Relaxed surfaces of NaSb8Th5La2Cs (P-3m1)

Miller indices refer to the conventional cell with roughly a = 4.6 Å, c = 66.3 Å. A slab's termination, or an adsorbate's site, needn't be the most stable one. Unless it was free, the lattice is the bulk crystal's, which may come from another functional.

A (0001) slab (2 Cs, 4 La, 2 Na, 16 Sb and 10 Th atoms), relaxed in r2SCAN+rVV10:
34
Lattice="4.5651 0 0 -2.2825 3.9535 0 0 0 77.4362" pbc="T T F"
Cs 0 2.636 8.248
Sb 2.283 1.318 10.744
Th 0 0 12.468
Sb 0 2.636 14.328
Th 2.283 1.318 16.149
Sb 0 0 17.945
La 0 2.636 19.838
Sb 2.283 1.318 21.746
Th 0 0 23.547
Sb 0 2.636 25.349
La 2.283 1.318 27.258
Sb 0 0 29.148
Th 0 2.636 30.951
Sb 2.283 1.318 32.761
Th 0 0 34.574
Sb 0 2.636 36.351
Na 2.283 1.318 37.767
Na 0 2.636 39.67
Sb 2.283 1.318 41.085
Th 0 0 42.863
Sb 0 2.636 44.676
Th 2.283 1.318 46.485
Sb 0 0 48.288
La 0 2.636 50.178
Sb 2.283 1.318 52.087
Th 0 0 53.89
Sb 0 2.636 55.69
La 2.283 1.318 57.598
Sb 0 0 59.491
Th 0 2.636 61.287
Sb 2.283 1.318 63.108
Th 0 0 64.968
Sb 0 2.636 66.693
Cs 2.283 1.318 69.188

A (01-13) slab (6 Cs, 12 La, 6 Na, 48 Sb and 30 Th atoms), relaxed in r2SCAN+rVV10 with the first 42 atoms held:
102
Lattice="4.5651 0 0 -2.2825 67.5033 0 0 0 27.5898" pbc="T T F"
Sb 0 43.72 11.594
Sb 2.283 51.255 11.588
Sb 0 58.775 11.585
Sb 2.283 66.101 11.616
Sb 2.283 3.486 12.082
Sb 0 10.812 12.113
Sb 2.283 18.332 12.11
Sb 0 25.867 12.103
Th 2.283 45.75 12.571
Th 0 53.26 12.569
Th 2.283 60.786 12.564
Na 2.283 0.222 12.665
Cs 0 37.682 12.672
Th 0 5.468 13.067
La 2.283 12.909 13.077
La 0 20.437 13.073
Th 2.283 27.944 13.071
Sb 2.283 40.426 13.521
Sb 2.283 55.268 13.549
Sb 0 62.796 13.544
Sb 0 47.747 13.553
Sb 2.283 7.485 14.046
Sb 0 15.014 14.04
Sb 2.283 22.535 14.037
Sb 0 29.856 14.069
Th 0 42.337 14.518
La 2.283 49.845 14.517
La 0 57.373 14.512
Th 2.283 64.814 14.523
Na 2.283 2.556 14.925
Cs 2.283 32.6 14.918
Th 0 9.496 15.025
Th 2.283 17.022 15.021
Th 0 24.532 15.019
Sb 2.283 44.415 15.486
Sb 0 51.95 15.48
Sb 2.283 59.47 15.477
Sb 0 66.796 15.508
Sb 0 4.181 15.974
Sb 2.283 11.506 16.005
Sb 0 19.026 16.002
Sb 2.283 26.562 15.995
Cs 2.283 42.25 5.641
Sb 0 2.849 8.049
Sb 0 17.729 8.334
Sb 2.283 25.222 8.318
Sb 2.283 10.167 8.357
Sb 0 41.772 8.41
Na 2.283 67.37 8.554
Th 0 44.978 8.888
Th 2.283 52.596 8.925
Th 0 60.318 9.027
Th 2.283 4.566 9.175
La 0 12.147 9.163
La 2.283 19.663 9.16
Th 0 27.079 9.254
Sb 2.283 47.063 9.483
Sb 0 54.615 9.537
Sb 2.283 62.303 9.479
Sb 0 6.703 10.126
Sb 0 21.816 10.138
Sb 2.283 29.081 10.142
Sb 2.283 14.281 10.157
Th 2.283 41.875 10.617
La 0 49.117 10.582
La 2.283 56.656 10.646
Cs 0 31.796 10.795
Th 0 64.017 10.777
Na 0 1.913 10.946
Th 2.283 8.811 11.012
Th 0 16.295 10.977
Th 2.283 23.754 11.005
Na 0 0.866 16.644
Th 0 46.528 16.585
Th 2.283 53.987 16.612
Th 0 61.471 16.578
Th 2.283 6.265 16.812
Cs 2.283 38.486 16.795
La 0 13.626 16.944
La 2.283 21.165 17.007
Th 0 28.407 16.973
Sb 0 41.201 17.447
Sb 0 56 17.433
Sb 2.283 48.466 17.452
Sb 2.283 63.579 17.464
Sb 0 7.978 18.111
Sb 2.283 15.666 18.052
Sb 0 23.219 18.107
Th 2.283 43.203 18.336
La 0 50.619 18.43
La 2.283 58.135 18.426
Th 0 65.716 18.414
Th 2.283 9.964 18.563
Th 0 17.685 18.665
Th 2.283 25.303 18.702
Na 0 2.912 19.036
Sb 2.283 28.51 19.18
Sb 0 60.115 19.233
Sb 0 45.06 19.271
Sb 2.283 52.553 19.255
Sb 2.283 67.432 19.541
Cs 0 28.032 21.949

A (11-23) slab (10 Cs, 20 La, 10 Na, 80 Sb and 50 Th atoms), relaxed in r2SCAN+rVV10 with the first 104 atoms held:
170
Lattice="7.907 0 0 3.9535 66.805 0 0 0 31.7205" pbc="T T F"
La 9.225 54.463 12.414
La 6.589 10.705 12.495
Sb 3.953 56.348 12.609
Sb 1.318 12.597 12.69
Cs 2.636 35.268 12.731
Th 6.589 58.146 12.794
Th 3.953 14.392 12.875
Sb 5.271 37.807 12.993
Sb 9.225 59.943 12.979
Sb 6.589 16.184 13.059
Th 7.907 39.504 13.168
Th 3.953 61.748 13.165
La 1.318 18.077 13.254
Sb 6.589 63.516 13.347
Sb 3.953 19.963 13.449
Sb 2.636 41.369 13.36
Th 5.271 43.187 13.547
Na 9.225 64.924 13.492
Th 6.589 21.747 13.632
Na 2.636 0.01 13.687
Sb 7.907 44.97 13.731
Sb 5.271 1.417 13.832
Sb 9.225 23.564 13.82
La 10.543 46.857 13.925
Th 7.907 3.186 14.014
Th 3.953 25.429 14.012
Sb 5.271 48.75 14.12
Sb 2.636 4.99 14.2
Sb 6.589 27.126 14.187
Th 7.907 50.541 14.305
Th 5.271 6.787 14.386
Cs 9.225 29.665 14.448
Sb 10.543 52.336 14.49
Sb 7.907 8.585 14.571
La 5.271 54.229 14.685
La 2.636 10.471 14.765
Sb 7.907 56.114 14.879
Sb 5.271 12.364 14.96
Cs 6.589 35.034 15.002
Th 7.907 14.158 15.145
Th 10.543 57.912 15.064
Sb 5.271 59.709 15.25
Sb 2.636 15.95 15.33
Sb 9.225 37.573 15.263
Th 3.953 39.27 15.438
Th 7.907 61.514 15.436
La 5.271 17.843 15.525
Sb 6.589 41.135 15.63
Sb 10.543 63.282 15.618
Sb 7.907 19.729 15.719
Th 9.225 42.953 15.818
Na 5.271 64.69 15.763
Th 2.636 21.513 15.903
Sb 3.953 44.737 16.001
Na 10.543 66.581 15.958
Sb 1.318 1.183 16.103
Sb 5.271 23.33 16.09
La 6.589 46.623 16.196
Th 3.953 2.952 16.285
Th 7.907 25.195 16.282
Sb 9.225 48.516 16.391
Sb 6.589 4.756 16.471
Sb 2.636 26.892 16.457
Th 3.953 50.307 16.575
Th 1.318 6.554 16.656
Cs 5.271 29.431 16.719
Sb 3.953 8.351 16.841
Sb 6.589 52.102 16.76
La 6.589 10.237 17.036
La 9.225 53.995 16.955
Sb 3.953 55.88 17.15
Sb 1.318 12.13 17.231
Cs 2.636 34.8 17.272
Th 6.589 57.678 17.335
Th 3.953 13.924 17.416
Sb 5.271 37.339 17.534
Sb 9.225 59.475 17.52
Sb 6.589 15.716 17.6
Th 7.907 39.036 17.709
Th 3.953 61.28 17.706
La 1.318 17.609 17.795
Sb 2.636 40.901 17.901
Sb 6.589 63.049 17.888
Sb 3.953 19.495 17.99
Na 9.225 64.456 18.033
Th 5.271 42.719 18.088
Th 6.589 21.279 18.173
Na 6.589 66.347 18.228
Sb 7.907 44.503 18.272
Sb 5.271 0.949 18.373
Sb 9.225 23.096 18.361
La 10.543 46.389 18.466
Th 7.907 2.718 18.555
Th 3.953 24.961 18.553
Sb 2.636 4.522 18.741
Sb 6.589 26.659 18.728
Sb 5.271 48.282 18.661
Th 7.907 50.073 18.846
Th 5.271 6.32 18.927
Cs 9.225 29.198 18.989
Sb 10.543 51.868 19.031
Sb 7.907 8.117 19.112
La 5.271 53.761 19.226
La 2.636 10.003 19.306
Cs 3.121 41.006 5.35
Sb 5.552 40.116 7.868
Sb 2.738 42.229 8.713
Th 8.286 40.384 9.128
Sb 7.97 45.468 9.095
Th 5.566 43.451 9.24
Cs 6.095 36.563 9.444
Sb 5.37 49.314 9.511
La 10.618 47.341 9.572
Sb 10.505 52.795 9.891
Th 7.94 51.007 10.09
La 5.297 54.687 10.339
Sb 7.945 56.642 10.302
Sb 9.445 38.001 10.627
Sb 5.245 60.165 10.666
Th 10.517 58.363 10.788
Th 4.058 39.973 10.867
Sb 10.386 63.662 10.93
Na 5.248 65.186 10.987
Th 7.887 61.902 11.142
Na 6.611 0.263 11.181
Th 9.293 43.534 11.268
Sb 1.474 1.768 11.436
Sb 6.722 41.661 11.36
Sb 4.062 45.231 11.413
La 6.637 47.124 11.595
Sb 6.613 5.248 11.891
Sb 9.278 48.959 11.887
Th 3.973 3.446 12.003
Th 3.975 50.801 11.969
Sb 3.919 8.775 12.234
Sb 6.583 52.613 12.277
Th 1.343 6.987 12.379
Th 10.517 57.479 19.341
Sb 5.278 11.852 19.443
Sb 7.942 55.69 19.487
Th 7.887 61.019 19.717
Th 7.886 13.665 19.751
Sb 2.583 15.507 19.834
Sb 5.247 59.218 19.829
La 5.224 17.341 20.125
Sb 7.798 19.235 20.307
Sb 10.387 62.698 20.284
Sb 5.139 22.805 20.361
Th 2.567 20.931 20.453
Na 5.249 64.202 20.54
Th 3.973 2.564 20.578
Na 10.565 66.085 20.734
Sb 1.475 0.804 20.79
Th 1.343 6.102 20.933
Th 7.802 24.492 20.853
Sb 6.616 4.3 21.055
Sb 2.416 26.465 21.094
Sb 3.915 7.824 21.418
La 6.564 9.779 21.381
Th 3.92 13.458 21.631
Sb 1.355 11.67 21.829
La 1.243 17.124 22.148
Sb 6.491 15.152 22.209
Cs 5.765 27.902 22.277
Th 6.295 21.015 22.481
Sb 3.891 18.997 22.625
Th 3.575 24.081 22.593
Sb 9.123 22.236 23.008
Sb 6.308 24.349 23.853
Cs 8.739 23.459 26.37

A (11-22) slab (10 Cs, 20 La, 10 Na, 80 Sb and 50 Th atoms), relaxed in r2SCAN+rVV10 with the first 70 atoms held:
170
Lattice="7.907 0 0 0 66.6098 0 0 0 29.6732" pbc="T T F"
Na 1.318 65.192 12.494
Na 6.589 0.479 12.625
Sb 1.318 1.89 12.722
Cs 2.636 35.528 12.744
Th 3.953 3.664 12.843
Sb 5.271 38.074 12.919
Sb 6.589 5.474 12.968
Th 0 39.777 13.036
Th 1.318 7.277 13.092
Sb 3.953 9.08 13.215
Sb 2.636 41.647 13.165
La 6.589 10.971 13.345
Th 5.271 43.47 13.29
Sb 0 45.259 13.413
Sb 1.318 12.869 13.476
La 2.636 47.151 13.543
Th 3.953 14.669 13.599
Sb 6.589 16.466 13.723
Sb 5.271 49.049 13.673
Th 0 50.846 13.797
La 1.318 18.364 13.853
Sb 2.636 52.646 13.92
Sb 3.953 20.256 13.983
Th 6.589 22.045 14.106
La 5.271 54.544 14.051
Sb 1.318 23.868 14.231
Sb 0 56.435 14.181
Th 2.636 58.238 14.304
Th 3.953 25.738 14.36
Sb 5.271 60.041 14.428
Sb 6.589 27.441 14.477
Th 0 61.85 14.553
Cs 1.318 29.987 14.652
Sb 2.636 63.624 14.674
Na 5.271 65.036 14.771
Na 2.636 0.322 14.902
Sb 5.271 1.734 14.999
Cs 6.589 35.371 15.022
Th 0 3.508 15.121
Sb 2.636 5.318 15.245
Sb 1.318 37.918 15.196
Th 3.953 39.62 15.313
Th 5.271 7.12 15.369
Sb 6.589 41.491 15.442
Sb 0 8.923 15.493
La 2.636 10.814 15.622
Th 1.318 43.313 15.567
Sb 3.953 45.102 15.69
Sb 5.271 12.713 15.753
La 6.589 46.994 15.82
Th 0 14.512 15.877
Sb 2.636 16.309 16
Sb 1.318 48.893 15.95
La 5.271 18.208 16.13
Th 3.953 50.689 16.074
Sb 6.589 52.489 16.197
Sb 0 20.1 16.26
La 1.318 54.388 16.328
Th 2.636 21.889 16.383
Sb 5.271 23.711 16.508
Sb 3.953 56.279 16.458
Th 0 25.582 16.637
Th 6.589 58.082 16.582
Sb 1.318 59.884 16.705
Sb 2.636 27.284 16.754
Th 3.953 61.694 16.83
Cs 5.271 29.831 16.929
Sb 6.589 63.468 16.952
Na 1.318 64.879 17.049
Na 6.589 0.166 17.179
Cs 3.138 41.058 5.165
Sb 5.543 40.193 7.717
Sb 2.731 42.339 8.507
Sb 0.065 45.592 8.77
Th 0.371 40.508 8.965
Th 5.564 43.585 8.984
Sb 5.377 49.456 9.057
La 2.709 47.493 9.18
Sb 2.614 52.935 9.303
Cs 6.095 36.684 9.431
Th 0.039 51.169 9.572
Sb 0.057 56.804 9.552
La 5.307 54.858 9.684
Sb 5.237 60.351 9.826
Sb 2.425 63.904 9.918
Na 5.254 65.409 9.887
Na 2.655 0.67 10.113
Th 2.597 58.575 10.09
Sb 5.43 2.178 10.309
Th 7.88 62.075 10.308
Sb 1.535 38.188 10.545
Sb 2.663 5.655 10.65
Th 4.054 40.166 10.729
Th 0.026 3.859 10.821
Sb 7.874 9.189 10.894
Th 1.394 43.744 11.016
Th 5.301 7.409 11.077
Sb 4.064 45.443 11.082
Sb 5.316 13.071 11.166
Cs 5.45 29.064 11.215
Sb 6.728 41.872 11.153
La 6.641 47.338 11.217
La 2.624 11.116 11.259
Sb 2.576 16.565 11.402
Sb 1.377 49.185 11.436
Th 3.983 51.028 11.468
Th 7.898 14.802 11.581
Sb 7.903 20.444 11.65
Sb 6.592 52.858 11.697
La 1.337 54.72 11.734
La 5.257 18.493 11.768
Sb 5.159 23.954 11.905
Sb 3.983 56.575 11.923
Th 6.623 58.391 11.963
Th 2.555 22.173 12.09
Sb 2.343 27.334 12.055
Th 3.877 62.112 12.14
Th 7.777 25.662 12.349
Sb 1.32 60.21 12.276
Sb 6.522 63.869 12.342
Sb 1.385 1.489 17.331
Th 0.13 39.697 17.324
Sb 6.587 5.148 17.397
Th 4.03 3.246 17.533
Sb 5.564 38.025 17.618
Th 5.352 43.185 17.583
Th 1.284 6.967 17.71
Sb 3.924 8.784 17.75
Sb 2.748 41.405 17.768
La 6.57 10.639 17.939
La 2.65 46.866 17.905
Sb 1.315 12.5 17.976
Sb 0.004 44.914 18.024
Th 0.009 50.557 18.093
Th 3.924 14.331 18.205
Sb 6.53 16.173 18.237
Sb 5.331 48.793 18.271
La 5.283 54.242 18.415
La 1.266 18.02 18.456
Sb 1.179 23.486 18.521
Cs 2.457 36.295 18.458
Sb 2.591 52.287 18.508
Sb 3.843 19.915 18.592
Th 2.606 57.949 18.596
Th 6.513 21.614 18.657
Sb 0.033 56.169 18.779
Th 3.853 25.193 18.944
Th 7.881 61.499 18.852
Sb 5.244 59.704 19.023
Sb 6.372 27.17 19.128
Th 0.027 3.284 19.366
Sb 2.477 63.181 19.365
Th 5.31 6.783 19.583
Na 5.252 64.688 19.56
Sb 5.482 1.455 19.756
Sb 2.67 5.008 19.847
Na 2.653 66.559 19.786
La 2.6 10.501 19.99
Sb 7.85 8.554 20.121
Th 7.868 14.189 20.101
Cs 1.812 28.674 20.242
Sb 5.293 12.424 20.371
La 5.198 17.866 20.494
Sb 2.53 15.902 20.616
Th 2.343 21.773 20.69
Th 7.536 24.85 20.709
Sb 7.842 19.767 20.903
Sb 5.176 23.019 21.167
Sb 2.364 25.166 21.956
Cs 4.769 24.3 24.508

A (01-11) slab (6 Cs, 12 La, 6 Na, 48 Sb and 30 Th atoms), relaxed in r2SCAN+rVV10 with the first 38 atoms held:
102
Lattice="4.5651 0 0 -2.2825 66.5707 0 0 0 28.269" pbc="T T F"
Th 2.283 4.371 11.915
Th 0 22.841 12.137
Th 2.283 44.2 12.186
Th 0 62.669 12.407
Sb 0 17.258 12.469
Sb 2.283 38.801 12.507
Sb 0 57.251 12.73
La 0 11.76 12.796
Cs 2.283 30.866 12.979
Sb 0 6.26 13.123
Th 0 51.658 13.062
Sb 2.283 24.743 13.344
Na 0 1.262 13.42
Sb 0 46.068 13.395
Sb 2.283 64.523 13.617
La 2.283 19.236 13.671
Th 0 40.583 13.721
Th 2.283 59.133 13.938
Sb 2.283 13.738 13.998
Th 2.283 8.142 14.331
Sb 2.283 53.538 14.271
Th 0 26.692 14.548
La 2.283 48.039 14.598
Sb 2.283 2.752 14.652
Na 0 66.013 14.849
Sb 0 21.207 14.874
Sb 2.283 42.532 14.925
Sb 0 61.015 15.146
Th 0 15.617 15.207
Cs 2.283 36.409 15.29
Sb 0 10.024 15.539
La 0 55.515 15.473
Sb 2.283 28.474 15.762
Sb 0 50.017 15.8
Th 0 4.606 15.862
Th 2.283 23.075 16.083
Th 0 44.434 16.132
Th 2.283 62.904 16.354
Cs 0 28.326 7.771
Sb 2.283 58.965 7.948
Sb 0 39.185 8.276
Na 2.283 3.123 8.598
Sb 2.283 17.047 8.624
Th 2.283 22.741 8.702
Th 2.283 61.998 8.68
La 2.283 11.504 9.088
Sb 2.283 6.233 9.225
Sb 0 24.721 9.223
Sb 0 63.943 9.388
Th 2.283 51.478 9.483
Sb 2.283 45.828 9.613
La 0 18.853 9.692
Th 2.283 40.428 9.797
Sb 0 13.443 9.958
Th 0 58.972 10.055
Sb 0 53.403 10.228
Th 0 7.854 10.452
Na 2.283 65.931 10.491
Sb 0 2.595 10.647
Cs 0 36.463 10.604
La 0 47.664 10.6
Th 2.283 26.301 10.768
Sb 2.283 20.868 11.012
Sb 0 42.334 11.085
Th 2.283 15.383 11.153
Sb 2.283 60.782 11.408
Sb 2.283 9.799 11.633
Sb 0 28.277 11.626
La 2.283 55.246 11.6
Sb 2.283 49.727 11.897
Sb 2.283 17.548 16.372
Sb 0 38.998 16.643
Sb 2.283 57.476 16.636
La 2.283 12.029 16.669
Sb 2.283 6.493 16.861
Th 2.283 51.892 17.116
Sb 0 24.941 17.184
Sb 2.283 46.407 17.257
Th 2.283 40.974 17.501
Sb 0 64.68 17.622
La 0 19.611 17.669
Cs 0 30.812 17.665
Na 2.283 1.344 17.778
Th 0 59.421 17.817
Sb 0 13.872 18.041
Th 0 8.303 18.214
Sb 0 53.832 18.311
Th 2.283 26.847 18.472
La 0 48.422 18.577
Sb 2.283 21.447 18.656
Th 2.283 15.797 18.786
Sb 0 3.332 18.881
Sb 0 42.554 19.046
Sb 2.283 61.042 19.044
La 2.283 55.771 19.181
Th 2.283 5.277 19.589
Th 2.283 44.534 19.567
Sb 2.283 50.228 19.645
Na 2.283 64.152 19.671
Sb 0 28.09 19.993
Sb 2.283 8.31 20.321
Cs 0 38.949 20.498

A (01-12) slab (6 Cs, 12 La, 6 Na, 48 Sb and 30 Th atoms), relaxed in r2SCAN+rVV10 with the first 38 atoms held:
102
Lattice="4.5651 0 0 0 66.9219 0 0 0 28.0896" pbc="T T F"
Th 0 51.854 11.912
Sb 0 28.403 12.048
Sb 2.283 38.986 12.116
Th 2.283 15.535 12.252
Th 2.283 59.368 12.345
Sb 0 2.66 12.457
Sb 0 46.293 12.574
Th 0 23.032 12.687
Na 0 66.29 12.848
Sb 2.283 9.972 12.914
Sb 2.283 53.801 13.007
Cs 2.283 31.093 13.055
Th 0 40.837 13.223
Sb 0 17.479 13.348
Sb 0 61.318 13.44
Th 2.283 4.581 13.555
La 2.283 48.332 13.658
Sb 2.283 25.002 13.78
La 0 12.009 13.999
La 0 55.847 14.091
Sb 2.283 42.854 14.31
La 2.283 19.524 14.432
Th 2.283 63.275 14.534
Sb 0 6.538 14.65
Sb 0 50.377 14.742
Th 0 27.019 14.867
Cs 2.283 36.763 15.035
Sb 2.283 14.055 15.082
Na 0 1.567 15.241
Sb 2.283 57.885 15.176
Th 0 44.824 15.403
Sb 0 21.563 15.516
Sb 0 65.196 15.633
Th 2.283 8.488 15.745
Th 2.283 52.322 15.838
Sb 2.283 28.87 15.974
Sb 0 39.454 16.042
Th 0 16.002 16.178
Sb 0 39.106 7.876
Cs 0 28.361 8.121
Sb 2.283 2.346 8.349
Na 2.283 66.262 8.579
Th 0 15.127 8.689
Sb 2.283 45.971 8.793
Th 0 59.064 8.919
Sb 0 9.542 9.088
Sb 2.283 17.114 9.298
Th 2.283 22.732 9.253
Th 2.283 40.444 9.317
Sb 0 53.388 9.252
Sb 2.283 61.05 9.344
Th 0 3.943 9.623
Sb 0 24.759 9.679
La 0 47.887 9.736
La 2.283 11.42 10.028
La 2.283 55.245 10.154
Cs 0 36.527 10.369
La 0 19.057 10.549
Sb 0 42.443 10.462
Sb 2.283 6.001 10.715
Th 0 62.701 10.732
Sb 2.283 49.945 10.865
Th 2.283 26.42 11.134
Na 2.283 1.161 11.167
Sb 0 13.538 11.213
Sb 0 57.337 11.343
Th 2.283 44.422 11.352
Sb 2.283 64.801 11.449
Th 0 8.048 11.707
Sb 2.283 21.014 11.706
Sb 2.283 46.842 16.383
Th 0 59.808 16.383
Sb 2.283 3.055 16.64
Sb 0 10.519 16.747
Th 2.283 23.434 16.737
Sb 0 54.318 16.876
Na 2.283 66.695 16.923
Th 2.283 41.436 16.956
Sb 2.283 17.911 17.224
Th 0 5.155 17.358
Sb 2.283 61.855 17.374
La 0 48.799 17.54
Sb 0 25.413 17.628
Cs 0 31.329 17.721
La 2.283 12.611 17.935
La 2.283 56.436 18.061
La 0 19.969 18.354
Sb 0 43.097 18.41
Th 0 63.913 18.466
Sb 2.283 6.806 18.746
Sb 0 14.469 18.837
Th 2.283 27.413 18.773
Th 2.283 45.124 18.837
Sb 2.283 50.743 18.791
Sb 0 58.314 19.002
Th 0 8.792 19.17
Sb 2.283 21.885 19.296
Th 0 52.729 19.401
Na 2.283 1.594 19.511
Sb 2.283 65.51 19.74
Cs 0 39.495 19.968
Sb 0 28.75 20.214
